Relaxed surfaces of MnAl5 (P-62m)

Miller indices refer to the conventional cell with roughly a = 4.7 Å, c = 4.5 Å. A slab's termination, or an adsorbate's site, needn't be the most stable one. Unless it was free, the lattice is the bulk crystal's, which may come from another functional.

A (0001) slab (30 Al and 6 Mn atoms), relaxed in r2SCAN with the first 12 atoms held:
36
Lattice="4.7793 0 0 0 8.1889 0 0 0 25.6825" pbc="T T F"
Mn 0.007 0 11.701
Al 2.399 1.36 11.701
Al 0.009 2.734 11.701
Mn 2.397 4.094 11.701
Al 0.009 5.455 11.701
Al 2.399 6.829 11.701
Al 1.526 0 13.982
Al 4.004 1.313 13.982
Al 1.614 2.781 13.982
Al 3.916 4.094 13.982
Al 1.614 5.407 13.982
Al 4.004 6.876 13.982
Al 2.422 1.376 7.049
Al 0.032 2.718 7.049
Al 0.032 5.471 7.049
Al 2.422 6.813 7.049
Mn 0.036 0 7.207
Mn 2.426 4.094 7.207
Al 1.554 0 9.406
Al 4.004 1.329 9.409
Al 1.614 2.765 9.409
Al 3.944 4.094 9.406
Al 1.614 5.423 9.409
Al 4.004 6.86 9.409
Mn 4.777 0 16.237
Mn 2.388 4.094 16.237
Al 2.394 1.357 16.276
Al 0.005 2.738 16.276
Al 0.005 5.451 16.276
Al 2.394 6.832 16.276
Al 1.55 0 18.603
Al 4.011 1.329 18.591
Al 1.621 2.765 18.591
Al 3.94 4.094 18.603
Al 1.621 5.424 18.591
Al 4.011 6.86 18.591

A (11-20) slab (50 Al and 10 Mn atoms), relaxed in r2SCAN with the first 24 atoms held:
60
Lattice="8.1889 0 0 0 9.122 0 0 0 24.7112" pbc="T T F"
Al 1.36 0 10.402
Mn 4.094 0 10.401
Al 6.829 0 10.402
Al 1.36 4.561 10.402
Mn 4.094 4.561 10.401
Al 6.829 4.561 10.402
Al 4.094 2.281 11.919
Al 4.094 6.842 11.919
Al 1.313 2.281 12.007
Al 6.876 2.281 12.007
Al 1.313 6.842 12.007
Al 6.876 6.842 12.007
Mn 0 0 12.79
Al 2.734 0 12.792
Al 5.455 0 12.792
Mn 0 4.561 12.79
Al 2.734 4.561 12.792
Al 5.455 4.561 12.792
Al 0 2.281 14.309
Al 0 6.842 14.309
Al 2.781 2.281 14.397
Al 5.407 2.281 14.397
Al 2.781 6.842 14.397
Al 5.407 6.842 14.397
Al 1.35 2.281 7.143
Al 4.094 2.281 7.103
Al 6.839 2.281 7.143
Al 1.35 6.842 7.143
Al 4.094 6.842 7.103
Al 6.839 6.842 7.143
Al 2.693 0 7.936
Al 5.496 0 7.936
Al 2.693 4.561 7.936
Al 5.496 4.561 7.936
Mn 0 0 7.994
Mn 0 4.561 7.994
Al 0 2.281 9.503
Al 0 6.842 9.503
Al 2.761 2.281 9.611
Al 5.428 2.281 9.611
Al 2.761 6.842 9.611
Al 5.428 6.842 9.611
Al 1.367 0 15.091
Mn 4.094 0 15.065
Al 6.822 0 15.091
Al 1.367 4.561 15.091
Mn 4.094 4.561 15.065
Al 6.822 4.561 15.091
Al 4.094 2.281 16.781
Al 4.094 6.842 16.781
Al 1.308 2.281 16.951
Al 6.881 2.281 16.951
Al 1.308 6.842 16.951
Al 6.881 6.842 16.951
Mn 0 0 17.396
Al 2.695 0 17.403
Al 5.494 0 17.403
Mn 0 4.561 17.396
Al 2.695 4.561 17.403
Al 5.494 4.561 17.403

A (10-10) slab (30 Al and 6 Mn atoms), relaxed in r2SCAN:
36
Lattice="6.5786 0 0 0.2542 6.5737 0 0 0 25.2919" pbc="T T F"
Al 6.069 2.674 7.163
Al 2.907 5.961 7.163
Al 0.027 0.026 7.29
Al 3.443 3.313 7.29
Al 4.325 0.997 8.405
Al 1.163 4.284 8.405
Mn 1.728 1.662 8.508
Mn 5.144 4.949 8.508
Al 6.11 2.714 9.82
Al 2.948 6.001 9.82
Al 3.383 3.254 9.951
Al 6.799 6.541 9.951
Al 4.384 1.053 11.287
Al 1.656 1.593 11.283
Al 1.222 4.34 11.287
Al 5.072 4.88 11.283
Al 6.03 2.637 12.635
Mn 3.354 3.227 12.637
Al 2.868 5.924 12.635
Mn 6.77 6.514 12.637
Al 4.371 1.041 13.983
Al 1.639 1.576 13.99
Al 1.209 4.328 13.983
Al 5.055 4.863 13.99
Al 3.356 3.229 15.332
Al 6.773 6.516 15.332
Al 6.085 2.69 15.451
Al 2.923 5.976 15.451
Mn 1.672 1.609 16.763
Mn 5.089 4.896 16.763
Al 4.28 0.953 16.869
Al 1.118 4.24 16.869
Al 3.399 3.27 17.993
Al 6.815 6.557 17.993
Al 6.022 2.629 18.129
Al 2.86 5.916 18.129

A (21-30) slab (70 Al and 14 Mn atoms), relaxed in r2SCAN with the first 32 atoms held:
84
Lattice="9.122 0 0 4.561 12.5137 0 0 0 25.2056" pbc="T T F"
Al 4.561 4.44 10.766
Al 9.122 4.44 10.766
Al 6.842 8.563 10.769
Al 11.403 8.563 10.769
Al 6.842 11.31 11.214
Al 11.403 11.31 11.214
Mn 4.561 7.124 11.287
Mn 9.122 7.124 11.287
Al 2.281 1.509 11.831
Al 6.842 1.509 11.831
Al 4.561 9.808 11.81
Al 9.122 9.808 11.81
Al 2.281 4.087 12.333
Al 6.842 4.087 12.333
Al 4.561 12.478 12.33
Al 9.122 12.478 12.33
Al 6.842 6.834 12.777
Al 11.403 6.834 12.777
Mn 4.561 2.649 12.851
Mn 9.122 2.649 12.851
Al 4.561 5.332 13.374
Al 9.122 5.332 13.374
Al 6.842 9.548 13.395
Al 11.403 9.548 13.395
Al 4.561 8.003 13.894
Al 9.122 8.003 13.894
Al 6.842 12.125 13.897
Al 11.403 12.125 13.897
Al 2.281 2.359 14.341
Al 6.842 2.359 14.341
Mn 4.561 10.687 14.414
Mn 9.122 10.687 14.414
Al 2.281 2.459 7.141
Al 6.842 2.459 7.141
Al 2.281 5.085 7.591
Al 6.842 5.085 7.591
Al 4.561 1.066 7.754
Al 9.122 1.066 7.754
Al 6.842 7.772 8.041
Al 11.403 7.772 8.041
Mn 4.561 3.671 8.181
Mn 9.122 3.671 8.181
Al 4.561 6.272 8.617
Al 9.122 6.272 8.617
Al 6.842 10.386 8.637
Al 11.403 10.386 8.637
Al 2.281 0.484 9.122
Al 6.842 0.484 9.122
Al 4.561 8.963 9.159
Al 9.122 8.963 9.159
Al 2.281 3.281 9.651
Al 6.842 3.281 9.651
Mn 4.561 11.621 9.653
Mn 9.122 11.621 9.653
Al 4.561 1.788 10.317
Al 9.122 1.788 10.317
Al 2.281 5.954 10.263
Al 6.842 5.954 10.263
Al 4.561 0.849 14.883
Al 9.122 0.849 14.883
Al 2.281 5.074 14.975
Al 6.842 5.074 14.975
Al 4.561 3.525 15.37
Al 9.122 3.525 15.37
Al 6.842 7.666 15.603
Al 11.403 7.666 15.603
Mn 4.561 6.253 16.004
Mn 9.122 6.253 16.004
Al 6.842 10.372 16.013
Al 11.403 10.372 16.013
Al 4.561 8.894 16.458
Al 9.122 8.894 16.458
Al 2.281 0.539 16.699
Al 6.842 0.539 16.699
Al 4.561 11.609 16.948
Al 9.122 11.609 16.948
Al 2.281 3.086 17.166
Al 6.842 3.086 17.166
Mn 4.561 1.733 17.39
Mn 9.122 1.733 17.39
Al 2.281 5.822 17.524
Al 6.842 5.822 17.524
Al 4.561 4.381 17.876
Al 9.122 4.381 17.876

A (11-21) slab (30 Al and 6 Mn atoms, net moment 0.3 μB), relaxed in r2SCAN with the first 12 atoms held:
36
Lattice="6.5786 0 0 -1.4818 6.4095 0 0 0 25.2283" pbc="T T F"
Mn 4.84 1.383 11.373
Al -0.037 3.523 11.375
Al 1.656 5.652 11.375
Al 0.944 0.927 11.738
Al 2.707 3.078 11.66
Al 4.406 5.281 11.738
Al 3.125 1.009 13.491
Al 4.818 3.138 13.491
Mn -0.058 5.278 13.49
Al 5.869 0.564 13.777
Al 0.99 2.766 13.855
Al 2.624 4.822 13.855
Al 1.699 2.117 7.154
Al 3.417 4.277 7.154
Mn -1.462 6.394 7.205
Al 4.494 1.658 7.281
Al -0.465 3.865 7.377
Al 1.226 5.992 7.377
Mn 1.654 3.916 9.207
Al -0.047 1.772 9.266
Al 3.359 6.056 9.266
Al -0.426 5.57 9.536
Al 2.717 1.373 9.601
Al 4.371 3.454 9.601
Al 1.423 0.613 15.57
Mn 3.112 2.756 15.568
Al 4.82 4.885 15.57
Al 0.972 4.459 15.93
Al 4.142 0.269 16.001
Al 5.767 2.313 16.001
Mn 6.312 0.212 17.684
Al 1.431 2.333 17.694
Al 3.146 4.49 17.694
Al 4.126 1.95 18.139
Al -0.744 4.11 18.152
Al 0.925 6.209 18.152
